Relaxed structures: CsVTe2

In CsVTe2, a fraction x of the V atoms was replaced by Al. Every composition used one cell of 8 atoms with 2 of these sites, and the atoms and the lattice relaxed.

CsVTe2 (C2/c), spin-polarized, relaxed in optPBE-vdW (VASP):
{"group": "C2/c", "cell": {"a": 8.082, "b": 13.585, "c": 6.463, "beta": 113.84}, "sites": [["Cs", "4e", 0, 0.1436, 0.25], ["Te", "8f", 0.1971, 0.3905, 0.1004], ["V", "4e", 0, 0.4997, 0.75]]}

CsVTe2 (C2/c), spin-polarized, relaxed in r2SCAN+rVV10 (our DFT code):
{"group": "C2/c", "cell": {"a": 8.006, "b": 13.461, "c": 6.381, "beta": 114.15}, "sites": [["Cs", "4e", 0, 0.1413, 0.25], ["Te", "8f", 0.1955, 0.3876, 0.0976], ["V", "4e", 0, 0.4964, 0.25]]}

CsVTe2 (C2/c), spin-polarized, relaxed in HSE06 (our DFT code):
{"group": "C2/c", "cell": {"a": 8.49, "b": 13.67, "c": 6.334, "beta": 111.86}, "sites": [["Cs", "4e", 0, 0.1412, 0.75], ["Te", "8f", 0.191, 0.3934, 0.6003], ["V", "4e", 0, 0.4977, 0.25]]}

CsVTe2 (C2/c), spin-polarized, relaxed in HSE12s (our DFT code):
{"group": "C2/c", "cell": {"a": 8.626, "b": 13.426, "c": 6.576, "beta": 112.4}, "sites": [["Cs", "4e", 0, 0.143, 0.75], ["Te", "8f", 0.197, 0.3977, 0.6076], ["V", "4e", 0, 0.495, 0.25]]}

CsVTe2 (C2/c), spin-polarized, relaxed in LDA (CP2K):
{"group": "C2/c", "cell": {"a": 7.728, "b": 13.073, "c": 6.265, "beta": 113.9}, "sites": [["Cs", "4e", 0, 0.1442, 0.75], ["Te", "8f", 0.2028, 0.3883, 0.6013], ["V", "4e", 0, 0.4999, 0.25]]}

Cs2AlVTe4 (C2), spin-polarized, relaxed in PBEsol (our DFT code):
{"group": "C2", "cell": {"a": 8.022, "b": 13.189, "c": 6.436, "beta": 113.65}, "sites": [["Al", "2b", 0, 0.5027, 0.5], ["Cs", "2a", 0, 0.8635, 0], ["Cs", "2b", 0, 0.1356, 0.5], ["Te", "4c", 0.1925, 0.3865, 0.3489], ["Te", "4c", 0.1957, 0.6133, 0.8518], ["V", "2a", 0, 0.4987, 0]]}

Cs2AlVTe4 (C2), spin-polarized, relaxed in optPBE-vdW (VASP):
{"group": "C2", "cell": {"a": 8.254, "b": 13.478, "c": 6.583, "beta": 114.04}, "sites": [["Al", "2a", 0, 0.5027, 0], ["Cs", "2a", 0, 0.1374, 0], ["Cs", "2b", 0, 0.8622, 0.5], ["Te", "4c", 0.1916, 0.3884, 0.8528], ["Te", "4c", 0.1928, 0.6115, 0.3517], ["V", "2b", 0, 0.4978, 0.5]]}

Cs2AlVTe4 (C2), spin-polarized, relaxed in r2SCAN+rVV10 (our DFT code):
{"group": "C2", "cell": {"a": 8.079, "b": 13.331, "c": 6.51, "beta": 114.05}, "sites": [["Al", "2a", 0, 0.5025, 0], ["Cs", "2a", 0, 0.138, 0], ["Cs", "2b", 0, 0.8618, 0.5], ["Te", "4c", 0.1938, 0.388, 0.8544], ["Te", "4c", 0.1944, 0.612, 0.3503], ["V", "2b", 0, 0.4977, 0.5]]}

Cs2AlVTe4 (C2), spin-polarized, relaxed in HSE06 (our DFT code):
{"group": "C2", "cell": {"a": 8.435, "b": 13.554, "c": 6.545, "beta": 113.06}, "sites": [["Al", "2a", 0, 0.5026, 0], ["Cs", "2a", 0, 0.1385, 0], ["Cs", "2b", 0, 0.8618, 0.5], ["Te", "4c", 0.1884, 0.6073, 0.347], ["Te", "4c", 0.1891, 0.3927, 0.8539], ["V", "2b", 0, 0.497, 0.5]]}

Cs2AlVTe4 (C2), spin-polarized, relaxed in HSE12s (our DFT code):
{"group": "C2", "cell": {"a": 8.438, "b": 13.511, "c": 6.561, "beta": 113.13}, "sites": [["Al", "2a", 0, 0.5027, 0], ["Cs", "2a", 0, 0.1388, 0], ["Cs", "2b", 0, 0.8616, 0.5], ["Te", "4c", 0.1886, 0.6073, 0.3464], ["Te", "4c", 0.1895, 0.3927, 0.8556], ["V", "2b", 0, 0.4968, 0.5]]}

Cs2AlVTe4 (C2), spin-polarized, relaxed in LDA (CP2K):
{"group": "C2", "cell": {"a": 7.808, "b": 12.997, "c": 6.423, "beta": 114.38}, "sites": [["Al", "2a", 0, 0.5031, 0], ["Cs", "2a", 0, 0.1356, 0], ["Cs", "2b", 0, 0.8626, 0.5], ["Te", "4c", 0.1937, 0.3845, 0.8506], ["Te", "4c", 0.1983, 0.6153, 0.3524], ["V", "2b", 0, 0.499, 0.5]]}

CsAlTe2 (C2/c), relaxed in optPBE-vdW (VASP):
{"group": "C2/c", "cell": {"a": 8.318, "b": 13.37, "c": 6.645, "beta": 114.49}, "sites": [["Al", "4e", 0, 0.4969, 0.75], ["Cs", "4e", 0, 0.1353, 0.25], ["Te", "8f", 0.1903, 0.3883, 0.1045]]}

CsAlTe2 (C2/c), relaxed in r2SCAN+rVV10 (our DFT code):
{"group": "C2/c", "cell": {"a": 8.102, "b": 13.247, "c": 6.54, "beta": 114.33}, "sites": [["Al", "4e", 0, 0.497, 0.75], ["Cs", "4e", 0, 0.1355, 0.25], ["Te", "8f", 0.1919, 0.3879, 0.1033]]}

CsAlTe2 (C2/c), relaxed in HSE12s (our DFT code):
{"group": "C2/c", "cell": {"a": 8.45, "b": 13.405, "c": 6.569, "beta": 113.54}, "sites": [["Al", "4e", 0, 0.4968, 0.75], ["Cs", "4e", 0, 0.1364, 0.25], ["Te", "8f", 0.1859, 0.3923, 0.1013]]}
